Relaxed point defects in CdGa4P4S (R3m)

Each is one defect in a periodic cell, named by the atoms that it adds and removes. Nearby atoms may have rearranged, and its site needn't be the most stable one. Unless it was free, the lattice is the bulk crystal's, which may come from another functional.

Hf in place of one Cd atom (Cd6Ga28HfP28S7, charge +2), loosely relaxed in r2SCAN:
70
Lattice="-7.77 -6.729 0 1.9425 -10.0935 0 0 -2.243 16.1515" pbc="T T T"
Cd -3.895 -13.382 0.054
Cd -5.755 -10.134 0.051
Cd -2.013 -10.137 0.056
Cd -3.814 -6.748 0.065
Cd -0.013 -6.665 0.061
Cd -2.004 -3.393 0.067
P -5.836 -16.819 2.372
P -3.886 -13.457 2.529
P -5.839 -10.102 2.527
P -1.955 -10.09 2.531
P -3.892 -6.72 2.534
P -0.018 -6.738 2.532
P -1.941 -3.369 2.536
Ga -5.826 -14.563 3.274
Ga -3.887 -11.221 3.301
Ga -0.015 -11.226 3.274
Ga -5.816 -7.865 3.267
Ga -1.951 -7.855 3.302
Ga -3.88 -4.485 3.299
Ga 0.002 -4.499 3.3
P -5.835 -14.592 5.635
P 0.004 -11.206 5.636
P -5.844 -7.843 5.631
P -3.893 -11.212 5.655
P -1.95 -7.848 5.658
P -3.89 -4.483 5.655
P -0.005 -4.489 5.657
Ga -3.881 -15.702 6.403
Ga -5.825 -12.348 6.398
Ga -1.938 -12.334 6.398
Ga -3.888 -8.972 6.4
Ga -0.001 -8.973 6.409
Ga -1.943 -5.61 6.413
Ga 0.003 -2.248 6.399
P -3.884 -15.7 8.777
P -5.829 -12.346 8.774
P -1.942 -12.33 8.773
P -3.886 -8.968 8.779
P -0.003 -8.967 8.783
P -1.948 -5.612 8.786
P -0.004 -2.242 8.775
Ga -5.821 -16.823 9.51
Ga -3.875 -13.461 9.524
Ga -5.821 -10.103 9.504
Ga -1.934 -10.095 9.53
Ga -3.884 -6.734 9.538
Ga 0.005 -6.727 9.535
Ga -1.94 -3.37 9.513
P -5.832 -16.808 11.906
P -3.887 -13.452 11.91
P -5.818 -10.101 11.902
P -1.941 -10.087 11.927
P -3.89 -6.729 11.932
P -0.002 -6.725 11.929
P -1.956 -3.37 11.909
Ga 0.015 -11.225 12.583
Ga -5.835 -7.862 12.58
Ga 0.006 -4.475 12.585
Ga -5.816 -14.568 12.655
Ga -1.955 -14.584 12.655
Ga -3.867 -11.225 12.657
Ga -1.936 -7.851 12.658
S -5.845 -14.58 14.963
S -1.946 -14.59 14.962
S 0.063 -11.266 15.003
S -3.876 -11.191 14.967
S -5.898 -7.89 15
S -1.94 -7.835 14.969
S 0 -4.406 15.005
Hf 0 -2.242 15.986

Hf in place of one Cd atom (Cd6Ga28HfP28S7), loosely relaxed in r2SCAN:
70
Lattice="-7.77 -6.729 0 1.9425 -10.0935 0 0 -2.243 16.1515" pbc="T T T"
Cd -4.091 -13.639 0.025
Cd -5.46 -10.12 0.045
Cd -0.187 -6.451 0.046
Cd -1.489 -10.41 0.065
Cd -2 -2.795 0.086
P -5.868 -16.855 2.426
P -3.921 -13.492 2.515
P -5.852 -10.126 2.518
P -1.996 -10.115 2.539
P -3.92 -6.747 2.492
P -0.047 -6.749 2.518
P -1.979 -3.417 2.545
Ga -5.857 -14.595 3.261
Ga -0.06 -11.269 3.299
Ga -3.91 -11.249 3.295
Ga -5.834 -7.885 3.258
Ga -1.981 -7.882 3.278
Ga -3.908 -4.525 3.288
Ga -0.031 -4.514 3.289
P -5.862 -14.599 5.634
P -5.857 -7.861 5.636
P -3.903 -11.24 5.661
P -0.013 -11.226 5.672
P -1.97 -7.851 5.65
P -3.912 -4.496 5.659
P -0.011 -4.494 5.658
Ga -3.904 -15.712 6.401
Ga -5.841 -12.358 6.409
Ga -1.948 -12.352 6.43
Ga -3.898 -8.991 6.394
Ga -0.024 -8.986 6.412
Ga -1.954 -5.612 6.417
Ga -0.01 -2.261 6.43
P -3.894 -15.697 8.77
P -5.849 -12.347 8.776
P -1.948 -12.336 8.808
P -3.889 -8.975 8.762
P -0.011 -8.973 8.782
P -1.957 -5.604 8.793
P -0.007 -2.252 8.808
Ga -5.82 -16.82 9.527
Ga -3.899 -13.455 9.541
Ga -5.808 -10.108 9.535
Ga -3.892 -6.744 9.53
Ga -1.942 -10.087 9.555
Ga -0.012 -6.739 9.551
Ga -1.946 -3.372 9.589
P -5.809 -16.8 11.893
P -3.895 -13.439 11.904
P -5.782 -10.1 11.91
P -1.933 -10.063 11.937
P -3.894 -6.752 11.893
P -0.004 -6.729 11.923
P -1.951 -3.374 11.985
Ga -1.995 -14.62 12.647
Ga 0.032 -11.19 12.609
Ga -5.831 -7.863 12.647
Ga 0.055 -4.485 12.614
Ga -5.814 -14.565 12.68
Ga -3.832 -11.224 12.726
Ga -1.945 -7.82 12.72
S -2.266 -14.762 14.87
S 0.14 -10.976 14.933
S 0.287 -4.539 14.937
S -5.898 -14.546 14.979
S -3.558 -11.228 15.011
S -6.057 -8.058 14.98
S -2.059 -7.546 15.003
Hf 1.616 -12.559 16.034
Cd -3.872 -8.955 16.12

Hf in place of one Cd atom (Cd6Ga28HfP28S7, charge -2, atomic moments summing to 1 μB), relaxed in r2SCAN:
70
Lattice="-7.77 -6.729 0 1.9425 -10.0935 0 0 -2.243 16.1515" pbc="T T T"
Cd -4.094 -13.649 0.043
Cd -0.173 -6.444 0.038
Cd -1.341 -10.42 0.138
Cd -5.428 -10.064 0.068
Cd -1.959 -2.784 0.097
P 1.834 -10.151 2.318
P -3.95 -13.493 2.532
P -5.874 -10.118 2.53
P -0.064 -6.752 2.516
P -3.951 -6.747 2.503
P -2.029 -10.118 2.564
P -2.004 -3.422 2.562
Ga -5.883 -14.675 3.22
Ga -5.925 -7.845 3.229
Ga -3.94 -11.244 3.3
Ga -0.05 -11.247 3.294
Ga -2.008 -7.882 3.269
Ga -3.93 -4.52 3.286
Ga -0.054 -4.516 3.279
P -5.87 -14.616 5.617
P -5.867 -7.87 5.634
P -1.976 -7.855 5.648
P -3.914 -11.252 5.671
P -0.026 -11.24 5.679
P -3.923 -4.507 5.664
P -0.011 -4.501 5.66
Ga -3.917 -15.724 6.403
Ga -5.848 -12.382 6.411
Ga -1.956 -12.361 6.44
Ga -3.912 -8.994 6.388
Ga -0.029 -8.996 6.408
Ga -1.956 -5.614 6.417
Ga -0.016 -2.266 6.439
P -3.9 -15.691 8.77
P -5.855 -12.341 8.777
P -1.959 -12.332 8.814
P -3.893 -8.971 8.755
P -0.018 -8.973 8.776
P -1.956 -5.595 8.79
P -0.009 -2.244 8.816
Ga -5.825 -16.809 9.542
Ga -5.808 -10.099 9.547
Ga -3.891 -6.735 9.527
Ga -0.014 -6.738 9.549
Ga -3.907 -13.448 9.552
Ga -1.95 -10.078 9.562
Ga -1.949 -3.359 9.607
P -5.806 -16.802 11.892
P -3.889 -13.437 11.909
P -5.772 -10.096 11.902
P -1.925 -10.061 11.929
P -3.878 -6.745 11.874
P 0.002 -6.733 11.907
P -1.945 -3.368 11.988
Ga 0.031 -11.177 12.646
Ga 0.064 -4.486 12.616
Ga -5.81 -14.565 12.694
Ga -1.989 -14.623 12.666
Ga -3.826 -11.214 12.733
Ga -5.813 -7.851 12.658
Ga -1.94 -7.814 12.716
S -2.277 -14.744 14.876
S 0.126 -10.935 14.937
S 0.312 -4.64 14.91
S -5.875 -14.523 14.992
S -3.508 -11.233 15.01
S -5.978 -8.043 14.986
S -2.058 -7.535 14.997
Hf -0.235 -2.478 15.91
Cd -3.851 -8.971 16.138

Hf in place of one Cd atom (Cd6Ga28HfP28S7, charge -4), loosely relaxed in r2SCAN:
70
Lattice="-7.77 -6.729 0 1.9425 -10.0935 0 0 -2.243 16.1515" pbc="T T T"
Cd -4.119 -13.686 0.045
Cd -1.282 -10.458 0.127
Cd -5.391 -10.013 0.092
Cd -1.968 -2.848 0.053
P 1.803 -10.116 2.222
P -3.974 -13.483 2.533
P -5.893 -10.107 2.529
P -2.064 -10.096 2.521
P -3.981 -6.728 2.496
P -0.096 -6.733 2.487
P -2.034 -3.4 2.557
Ga -5.926 -14.674 3.204
Ga -2.036 -7.86 3.246
Ga -5.984 -7.816 3.207
Ga -3.961 -11.223 3.291
Ga -0.068 -11.2 3.261
Ga -3.951 -4.501 3.292
Ga -0.083 -4.495 3.26
P -5.868 -14.619 5.609
P -5.875 -7.86 5.627
P -1.97 -7.851 5.626
P -0.015 -4.494 5.64
P -3.907 -11.237 5.662
P -0.019 -11.238 5.654
P -3.926 -4.502 5.664
Ga -3.919 -15.716 6.417
Ga -5.845 -12.374 6.401
Ga -1.953 -12.348 6.436
Ga -3.916 -8.969 6.387
Ga -0.031 -8.993 6.403
Ga -1.954 -5.608 6.409
Ga -0.022 -2.26 6.443
P -3.894 -8.952 8.748
P -3.906 -15.675 8.776
P -5.855 -12.324 8.767
P -1.971 -12.303 8.803
P -0.027 -8.957 8.776
P -1.958 -5.568 8.783
P -0.013 -2.224 8.822
Ga -3.914 -13.424 9.547
Ga -5.804 -10.073 9.543
Ga -3.894 -6.709 9.516
Ga -5.829 -16.784 9.559
Ga -1.961 -10.052 9.572
Ga -0.014 -6.711 9.551
Ga -1.964 -3.316 9.623
P -5.8 -16.784 11.896
P -3.895 -13.417 11.896
P -5.727 -10.058 11.878
P -1.903 -10.033 11.927
P -3.852 -6.721 11.853
P 0.014 -6.679 11.899
P -0.01 -13.427 11.998
Ga -1.987 -14.599 12.647
Ga 0.075 -4.395 12.582
Ga -5.822 -14.535 12.687
Ga -3.803 -11.182 12.705
Ga 0.038 -11.137 12.674
Ga -5.79 -7.811 12.67
Ga -1.92 -7.77 12.681
S -2.306 -14.782 14.86
S 0.35 -4.746 14.866
S -5.857 -14.507 14.999
S -3.455 -11.257 14.993
S 0.205 -10.976 14.974
S -5.963 -8.097 15.02
S -2.055 -7.554 14.973
Hf -0.197 -2.624 15.849
Cd -3.819 -9.015 16.142
Cd -0.159 -8.718 16.149

Hf in place of one Cd atom (Cd6Ga28HfP28S7, charge -3, atomic moments summing to 0.6 μB), relaxed in r2SCAN:
70
Lattice="-7.77 -6.729 0 1.9425 -10.0935 0 0 -2.243 16.1515" pbc="T T T"
Cd -0.159 -6.441 0.031
Cd -4.107 -13.644 0.053
Cd -5.409 -10.04 0.085
Cd -1.956 -2.801 0.089
Cd -1.302 -10.422 0.156
P 1.822 -10.156 2.294
P -3.957 -13.493 2.539
P -5.881 -10.118 2.533
P -0.07 -6.754 2.508
P -3.955 -6.746 2.506
P -2.044 -10.118 2.564
P -2.009 -3.422 2.563
Ga -5.894 -14.687 3.218
Ga -5.939 -7.837 3.228
Ga -3.951 -11.24 3.307
Ga -0.059 -11.242 3.294
Ga -2.013 -7.88 3.269
Ga -3.934 -4.516 3.29
Ga -0.058 -4.519 3.277
P -5.87 -14.626 5.619
P -5.864 -7.877 5.638
P -1.976 -7.863 5.649
P -3.912 -11.259 5.676
P -0.025 -11.248 5.68
P -3.923 -4.517 5.664
P -0.009 -4.509 5.659
Ga -3.917 -15.732 6.411
Ga -5.844 -12.393 6.421
Ga -1.959 -12.37 6.444
Ga -3.914 -9 6.396
Ga -0.029 -9.003 6.417
Ga -1.955 -5.62 6.421
Ga -0.011 -2.273 6.444
P -3.9 -15.689 8.772
P -5.853 -12.338 8.782
P -1.965 -12.327 8.815
P -3.897 -8.968 8.76
P -0.023 -8.964 8.783
P -1.957 -5.585 8.793
P -0.007 -2.238 8.819
Ga -5.83 -16.797 9.538
Ga -3.908 -13.444 9.547
Ga -5.814 -10.091 9.548
Ga -3.889 -6.727 9.524
Ga -0.016 -6.72 9.55
Ga -1.95 -10.067 9.56
Ga -1.948 -3.338 9.612
P -5.807 -16.802 11.881
P -3.888 -13.438 11.902
P -5.771 -10.097 11.899
P -1.915 -10.068 11.917
P -3.87 -6.745 11.869
P 0 -6.735 11.899
P -1.942 -3.375 11.983
Ga 0.034 -11.182 12.635
Ga 0.063 -4.489 12.616
Ga -5.812 -14.566 12.688
Ga -1.987 -14.623 12.666
Ga -3.82 -11.212 12.725
Ga -5.808 -7.849 12.651
Ga -1.939 -7.822 12.709
S -2.286 -14.738 14.877
S 0.143 -10.931 14.934
S 0.327 -4.649 14.923
S -5.867 -14.505 14.992
S -3.496 -11.227 15.003
S -5.98 -8.036 14.983
S -2.063 -7.545 14.997
Hf -0.228 -2.489 15.901
Cd -3.866 -8.975 16.143

Hf in place of one Cd atom (Cd6Ga28HfP28S7, charge -1, atomic moments summing to 0.5 μB), relaxed in r2SCAN:
70
Lattice="-7.77 -6.729 0 1.9425 -10.0935 0 0 -2.243 16.1515" pbc="T T T"
Cd -4.113 -13.649 0.039
Cd -0.191 -6.434 0.047
Cd -1.436 -10.413 0.095
Cd -5.454 -10.096 0.064
Cd -1.993 -2.793 0.095
P -5.882 -16.848 2.352
P -3.933 -13.493 2.529
P -5.857 -10.122 2.529
P -2.009 -10.115 2.55
P -3.929 -6.75 2.501
P -0.047 -6.747 2.515
P -1.987 -3.423 2.552
Ga -5.879 -7.864 3.242
Ga -5.87 -14.636 3.25
Ga -0.046 -11.256 3.267
Ga -3.92 -11.245 3.302
Ga -1.982 -7.879 3.27
Ga -3.916 -4.523 3.288
Ga -0.035 -4.516 3.285
P -5.856 -14.597 5.636
P -5.852 -7.862 5.634
P -1.966 -7.852 5.647
P -3.903 -11.241 5.669
P -0.006 -11.222 5.655
P -3.912 -4.5 5.662
P -0.007 -4.495 5.66
Ga -3.904 -15.715 6.405
Ga -5.839 -12.363 6.418
Ga -1.941 -12.35 6.42
Ga -3.898 -8.988 6.393
Ga -0.017 -8.986 6.41
Ga -1.951 -5.613 6.418
Ga -0.006 -2.259 6.428
P -3.893 -15.691 8.771
P -5.85 -12.339 8.783
P -1.948 -12.332 8.799
P -3.887 -8.973 8.761
P -0.01 -8.973 8.781
P -1.957 -5.6 8.794
P -0.009 -2.248 8.808
Ga -5.818 -16.815 9.535
Ga -3.897 -13.448 9.544
Ga -5.809 -10.098 9.541
Ga -3.892 -6.741 9.532
Ga -1.942 -10.084 9.559
Ga -0.012 -6.736 9.551
Ga -1.948 -3.364 9.599
P -5.813 -16.802 11.895
P -3.892 -13.441 11.906
P -5.777 -10.098 11.907
P -1.926 -10.068 11.933
P -3.889 -6.751 11.891
P -0.004 -6.731 11.915
P -1.948 -3.373 11.985
Ga -5.829 -7.861 12.641
Ga 0.058 -4.487 12.623
Ga -5.815 -14.565 12.687
Ga -1.992 -14.622 12.661
Ga -3.829 -11.223 12.728
Ga 0.031 -11.189 12.651
Ga -1.942 -7.825 12.72
S -2.288 -14.758 14.876
S 0.29 -4.625 14.925
S -5.896 -14.534 14.984
S -3.544 -11.234 15.01
S 0.116 -10.942 14.956
S -6.034 -8.059 14.967
S -2.074 -7.538 14.998
Hf -0.312 -2.5 15.958
Cd -3.865 -8.965 16.129

Hf in place of one Cd atom (Cd6Ga28HfP28S7, charge +1, atomic moments summing to 0.6 μB), loosely relaxed in r2SCAN:
70
Lattice="-7.77 -6.729 0 1.9425 -10.0935 0 0 -2.243 16.1515" pbc="T T T"
Cd -3.902 -13.437 0.067
Cd -2.033 -10.153 0.057
Cd -5.791 -10.125 0.05
Cd -3.786 -6.748 0.062
Cd 0.01 -6.707 0.064
Cd -1.982 -3.38 0.063
P -5.843 -16.794 2.354
P -3.896 -13.454 2.546
P -5.843 -10.099 2.527
P -1.956 -10.09 2.536
P -3.897 -6.72 2.534
P -0.009 -6.734 2.542
P -1.947 -3.363 2.536
Ga -5.85 -7.848 3.241
Ga -5.828 -14.601 3.29
Ga -3.891 -11.215 3.299
Ga 0.015 -11.207 3.256
Ga -1.949 -7.85 3.296
Ga -3.884 -4.481 3.295
Ga -0.003 -4.496 3.293
P -0.001 -11.2 5.63
P -5.846 -7.837 5.62
P -5.837 -14.577 5.656
P -3.897 -11.208 5.656
P -1.95 -7.847 5.659
P -3.895 -4.481 5.657
P -0.007 -4.48 5.658
Ga -3.888 -15.7 6.409
Ga -5.829 -12.339 6.412
Ga -1.938 -12.329 6.397
Ga -3.894 -8.966 6.397
Ga 0.001 -8.972 6.415
Ga -1.943 -5.607 6.412
Ga 0 -2.238 6.4
P -3.886 -15.698 8.784
P -5.833 -12.336 8.786
P -1.944 -12.331 8.775
P -3.892 -8.964 8.777
P -0.006 -8.967 8.788
P -1.947 -5.607 8.784
P -0.008 -2.24 8.778
Ga -5.823 -16.823 9.529
Ga -3.879 -13.458 9.536
Ga -5.825 -10.096 9.526
Ga -1.941 -10.094 9.533
Ga -3.882 -6.73 9.545
Ga 0.003 -6.726 9.544
Ga -1.942 -3.367 9.533
P -5.833 -16.817 11.916
P -3.889 -13.456 11.918
P -5.82 -10.099 11.908
P -1.947 -10.089 11.922
P -3.882 -6.732 11.932
P 0.002 -6.73 11.926
P -1.953 -3.372 11.918
Ga 0.003 -11.226 12.603
Ga -5.824 -7.862 12.605
Ga 0.008 -4.485 12.631
Ga -5.819 -14.578 12.666
Ga -1.95 -14.587 12.664
Ga -3.874 -11.224 12.664
Ga -1.929 -7.854 12.666
S -5.831 -14.589 14.972
S -1.958 -14.612 14.97
S -0.015 -11.271 14.99
S -3.894 -11.2 14.971
S -5.819 -7.896 14.991
S -1.907 -7.838 14.973
S 0.001 -4.443 15.009
Hf 0 -2.223 15.937

Hf in place of one Cd atom (Cd6Ga28HfP28S7, charge +2), relaxed in HSE06:
70
Lattice="-7.77 -6.729 0 1.9425 -10.0935 0 0 -2.243 16.1515" pbc="T T T"
Cd -3.898 -13.383 0.048
Cd -5.756 -10.132 0.045
Cd -2.014 -10.139 0.049
Cd -3.814 -6.752 0.059
Cd -0.01 -6.662 0.054
Cd -2.007 -3.396 0.06
P -5.834 -16.824 2.392
P -3.888 -13.456 2.529
P -5.839 -10.104 2.525
P -1.96 -10.088 2.528
P -3.89 -6.719 2.533
P -0.016 -6.731 2.53
P -1.947 -3.368 2.535
Ga -5.829 -14.56 3.274
Ga -3.888 -11.22 3.304
Ga -0.024 -11.225 3.274
Ga -5.807 -7.87 3.269
Ga -1.948 -7.853 3.302
Ga -3.884 -4.485 3.304
Ga -0.002 -4.494 3.302
P -5.835 -14.588 5.638
P 0.004 -11.205 5.638
P -5.843 -7.843 5.636
P -3.894 -11.213 5.661
P -1.951 -7.849 5.661
P -3.891 -4.481 5.663
P -0.006 -4.486 5.662
Ga -3.883 -15.702 6.403
Ga -5.827 -12.345 6.403
Ga -1.937 -12.332 6.401
Ga -3.888 -8.973 6.403
Ga -0.001 -8.972 6.408
Ga -1.942 -5.61 6.413
Ga 0.002 -2.245 6.402
P -3.885 -15.699 8.778
P -5.83 -12.345 8.779
P -1.941 -12.33 8.777
P -3.888 -8.968 8.781
P -0.003 -8.97 8.783
P -1.947 -5.612 8.788
P -0.002 -2.242 8.778
Ga -5.82 -16.823 9.511
Ga -3.875 -13.46 9.523
Ga -5.821 -10.103 9.506
Ga -1.936 -10.096 9.528
Ga -3.885 -6.733 9.534
Ga 0.005 -6.731 9.532
Ga -1.939 -3.369 9.51
P -5.828 -16.803 11.908
P -3.883 -13.455 11.909
P -5.812 -10.106 11.906
P -1.94 -10.087 11.926
P -3.887 -6.732 11.93
P -0.002 -6.727 11.928
P -1.959 -3.373 11.908
Ga 0.018 -11.225 12.568
Ga -5.834 -7.864 12.57
Ga 0.006 -4.475 12.572
Ga -5.814 -14.564 12.654
Ga -1.954 -14.588 12.657
Ga -3.862 -11.23 12.657
Ga -1.934 -7.852 12.659
S -5.845 -14.577 14.963
S -1.948 -14.592 14.966
S 0.06 -11.263 14.993
S -3.876 -11.193 14.968
S -5.895 -7.888 14.997
S -1.94 -7.837 14.972
S -0.001 -4.412 14.998
Hf -0.002 -2.243 15.999

Hf in place of one Cd atom (Cd6Ga28HfP28S7, charge +1, atomic moments summing to 0.6 μB), relaxed in HSE06:
70
Lattice="-7.77 -6.729 0 1.9425 -10.0935 0 0 -2.243 16.1515" pbc="T T T"
Cd -2.03 -10.152 0.046
Cd -5.795 -10.13 0.041
Cd -3.792 -6.75 0.05
Cd -3.901 -13.444 0.058
Cd 0.011 -6.711 0.054
Cd -1.974 -3.379 0.053
P -5.845 -16.797 2.372
P -3.898 -13.453 2.542
P -5.843 -10.095 2.525
P -1.959 -10.089 2.531
P -3.895 -6.718 2.53
P -0.01 -6.729 2.537
P -1.949 -3.36 2.534
Ga -5.847 -7.845 3.246
Ga -5.83 -14.599 3.287
Ga -3.891 -11.214 3.299
Ga 0.01 -11.205 3.26
Ga -1.948 -7.849 3.294
Ga -3.886 -4.479 3.297
Ga -0.004 -4.491 3.293
P -0.002 -11.2 5.636
P -5.847 -7.835 5.627
P -5.839 -14.574 5.657
P -3.898 -11.207 5.661
P -1.952 -7.846 5.661
P -3.894 -4.478 5.664
P -0.009 -4.478 5.661
Ga -3.89 -15.698 6.411
Ga -5.83 -12.337 6.414
Ga -1.939 -12.326 6.401
Ga -3.895 -8.964 6.401
Ga -0.001 -8.97 6.415
Ga -1.943 -5.606 6.414
Ga -0.002 -2.235 6.404
P -3.887 -15.698 8.787
P -5.832 -12.337 8.788
P -1.943 -12.331 8.779
P -3.894 -8.965 8.78
P -0.006 -8.97 8.79
P -1.946 -5.608 8.789
P -0.006 -2.239 8.782
Ga -5.823 -16.823 9.533
Ga -3.878 -13.458 9.535
Ga -5.826 -10.095 9.526
Ga -1.943 -10.094 9.534
Ga -3.882 -6.731 9.544
Ga 0.005 -6.731 9.542
Ga -1.941 -3.367 9.528
P -5.827 -16.816 11.922
P -3.885 -13.461 11.918
P -5.818 -10.102 11.91
P -1.947 -10.09 11.924
P -3.879 -6.733 11.93
P 0.003 -6.729 11.926
P -1.956 -3.373 11.915
Ga 0.006 -11.225 12.599
Ga -5.82 -7.864 12.609
Ga 0.006 -4.484 12.622
Ga -5.816 -14.577 12.666
Ga -1.948 -14.59 12.668
Ga -3.873 -11.229 12.664
Ga -1.926 -7.855 12.667
S -5.829 -14.593 14.971
S -1.957 -14.615 14.974
S -0.017 -11.268 14.982
S -3.896 -11.205 14.97
S -5.821 -7.899 14.989
S -1.906 -7.84 14.974
S 0.007 -4.448 14.995
Hf -0.004 -2.224 15.949

Hf in place of one Cd atom (Cd6Ga28HfP28S7), relaxed in HSE06:
70
Lattice="-7.77 -6.729 0 1.9425 -10.0935 0 0 -2.243 16.1515" pbc="T T T"
Cd -4.086 -13.632 0.014
Cd -5.463 -10.116 0.037
Cd -0.179 -6.453 0.038
Cd -1.48 -10.408 0.069
Cd -1.992 -2.796 0.09
P -5.867 -16.855 2.436
P -3.924 -13.491 2.508
P -5.854 -10.13 2.511
P -2.001 -10.108 2.534
P -3.924 -6.743 2.481
P -0.049 -6.746 2.511
P -1.983 -3.417 2.544
Ga -5.86 -14.591 3.259
Ga -0.068 -11.266 3.286
Ga -3.911 -11.247 3.292
Ga -5.831 -7.89 3.253
Ga -1.986 -7.876 3.274
Ga -3.911 -4.524 3.284
Ga -0.034 -4.513 3.287
P -5.863 -14.599 5.636
P -5.857 -7.861 5.635
P -3.907 -11.245 5.661
P -0.013 -11.224 5.664
P -1.97 -7.851 5.65
P -3.914 -4.495 5.659
P -0.014 -4.494 5.659
Ga -3.904 -15.714 6.402
Ga -5.845 -12.359 6.413
Ga -1.946 -12.351 6.426
Ga -3.898 -8.994 6.389
Ga -0.026 -8.986 6.413
Ga -1.957 -5.613 6.417
Ga -0.013 -2.259 6.426
P -3.891 -15.696 8.773
P -5.849 -12.345 8.783
P -1.945 -12.334 8.806
P -3.888 -8.979 8.76
P -0.01 -8.975 8.785
P -1.958 -5.608 8.796
P -0.007 -2.251 8.806
Ga -5.817 -16.82 9.528
Ga -3.895 -13.452 9.542
Ga -5.81 -10.104 9.538
Ga -3.893 -6.75 9.533
Ga -1.943 -10.088 9.561
Ga -0.01 -6.74 9.554
Ga -1.945 -3.375 9.586
P -5.807 -16.801 11.898
P -3.894 -13.438 11.907
P -5.777 -10.1 11.914
P -1.938 -10.061 11.944
P -3.892 -6.759 11.899
P -0.005 -6.733 11.928
P -1.957 -3.377 11.981
Ga 0.029 -11.192 12.602
Ga 0.054 -4.484 12.604
Ga -5.813 -14.565 12.681
Ga -1.997 -14.626 12.653
Ga -3.832 -11.226 12.739
Ga -5.832 -7.865 12.655
Ga -1.943 -7.822 12.734
S -2.251 -14.759 14.879
S 0.144 -10.976 14.924
S 0.289 -4.533 14.926
S -5.897 -14.542 14.979
S -3.553 -11.231 15.019
S -6.061 -8.056 14.986
S -2.056 -7.547 15.012
Hf 1.61 -12.564 16.049
Cd -3.871 -8.955 16.109

Hf in place of one Cd atom (Cd6Ga28HfP28S7, charge -2, atomic moments summing to 1 μB), relaxed in HSE06:
70
Lattice="-7.77 -6.729 0 1.9425 -10.0935 0 0 -2.243 16.1515" pbc="T T T"
Cd -4.088 -13.647 0.031
Cd -0.163 -6.454 0.025
Cd -1.324 -10.416 0.145
Cd -5.44 -10.056 0.056
Cd -1.941 -2.776 0.106
P 1.833 -10.148 2.313
P -3.954 -13.499 2.527
P -5.875 -10.118 2.523
P -0.062 -6.756 2.507
P -3.955 -6.749 2.489
P -2.032 -10.114 2.565
P -2.002 -3.421 2.565
Ga -5.886 -14.682 3.223
Ga -5.931 -7.844 3.22
Ga -3.941 -11.247 3.293
Ga -0.047 -11.242 3.281
Ga -2.01 -7.878 3.264
Ga -3.929 -4.523 3.278
Ga -0.052 -4.522 3.273
P -5.872 -14.612 5.625
P -5.869 -7.868 5.63
P -1.975 -7.853 5.65
P -3.919 -11.256 5.67
P -0.026 -11.239 5.673
P -3.927 -4.507 5.663
P -0.015 -4.5 5.659
Ga -3.919 -15.723 6.407
Ga -5.854 -12.379 6.418
Ga -1.957 -12.36 6.434
Ga -3.913 -8.995 6.381
Ga -0.03 -8.998 6.412
Ga -1.96 -5.613 6.418
Ga -0.019 -2.263 6.435
P -3.895 -15.691 8.775
P -5.856 -12.341 8.785
P -1.956 -12.332 8.812
P -3.891 -8.977 8.75
P -0.018 -8.973 8.783
P -1.956 -5.592 8.795
P -0.009 -2.247 8.815
Ga -5.823 -16.812 9.542
Ga -3.888 -6.743 9.529
Ga -3.904 -13.447 9.558
Ga -5.81 -10.098 9.551
Ga -1.95 -10.082 9.57
Ga -0.015 -6.738 9.56
Ga -1.948 -3.358 9.616
P -5.804 -16.8 11.893
P -3.89 -13.435 11.915
P -5.765 -10.092 11.906
P -1.932 -10.058 11.937
P -3.874 -6.749 11.879
P 0.002 -6.733 11.918
P -1.951 -3.369 11.993
Ga 0.029 -11.174 12.641
Ga 0.065 -4.483 12.612
Ga -5.809 -14.567 12.7
Ga -1.993 -14.626 12.675
Ga -5.812 -7.85 12.66
Ga -1.937 -7.816 12.735
Ga -3.827 -11.216 12.75
S -2.262 -14.737 14.884
S 0.118 -10.936 14.925
S 0.306 -4.648 14.896
S -5.871 -14.518 14.994
S -3.504 -11.236 15.017
S -5.983 -8.035 14.973
S -2.054 -7.533 15.008
Hf -0.235 -2.484 15.902
Cd -3.859 -8.969 16.12

Hf in place of one Cd atom (Cd6Ga28HfP28S7, charge -4), relaxed in HSE06:
70
Lattice="-7.77 -6.729 0 1.9425 -10.0935 0 0 -2.243 16.1515" pbc="T T T"
Cd -4.123 -13.666 0.034
Cd -1.27 -10.448 0.138
Cd -5.406 -10.001 0.09
Cd -1.952 -2.844 0.06
P 1.804 -10.114 2.223
P -3.973 -13.49 2.531
P -5.887 -10.108 2.534
P -2.064 -10.095 2.525
P -3.976 -6.733 2.487
P -0.086 -6.736 2.486
P -2.026 -3.398 2.561
Ga -5.921 -14.68 3.212
Ga -5.98 -7.816 3.204
Ga -3.958 -11.231 3.295
Ga -0.067 -11.202 3.251
Ga -2.029 -7.86 3.251
Ga -3.945 -4.508 3.288
Ga -0.076 -4.502 3.265
P -5.869 -14.621 5.619
P -0.012 -11.242 5.648
P -5.868 -7.863 5.627
P -1.964 -7.854 5.634
P -0.015 -4.496 5.647
P -3.908 -11.248 5.67
P -3.927 -4.509 5.664
Ga -3.92 -15.721 6.422
Ga -5.848 -12.378 6.412
Ga -1.947 -12.354 6.43
Ga -3.912 -8.978 6.385
Ga -0.029 -9.001 6.411
Ga -1.954 -5.612 6.414
Ga -0.016 -2.26 6.441
P -3.895 -8.955 8.748
P -3.903 -15.675 8.782
P -5.861 -12.327 8.774
P -1.969 -12.303 8.8
P -0.027 -8.96 8.785
P -1.96 -5.565 8.789
P -0.015 -2.228 8.821
Ga -3.913 -13.421 9.544
Ga -5.806 -10.074 9.538
Ga -3.891 -6.712 9.52
Ga -5.827 -16.787 9.557
Ga -1.962 -10.054 9.577
Ga -0.02 -6.712 9.555
Ga -1.965 -3.315 9.623
P -5.8 -16.773 11.894
P -3.897 -13.414 11.894
P -5.727 -10.069 11.875
P -1.913 -10.035 11.933
P -3.855 -6.722 11.862
P 0.005 -6.679 11.904
P -0.022 -13.425 11.994
Ga -5.799 -7.823 12.632
Ga 0.064 -4.396 12.57
Ga -1.993 -14.597 12.655
Ga -5.823 -14.526 12.684
Ga -3.805 -11.188 12.718
Ga 0.04 -11.138 12.666
Ga -1.923 -7.775 12.694
S 0.348 -4.75 14.843
S -2.295 -14.755 14.874
S -5.865 -14.488 14.996
S -3.458 -11.25 15.001
S 0.201 -10.974 14.969
S -5.974 -8.067 14.984
S -2.052 -7.546 14.985
Hf -0.192 -2.631 15.833
Cd -3.845 -9.003 16.124
Cd -0.153 -8.724 16.144
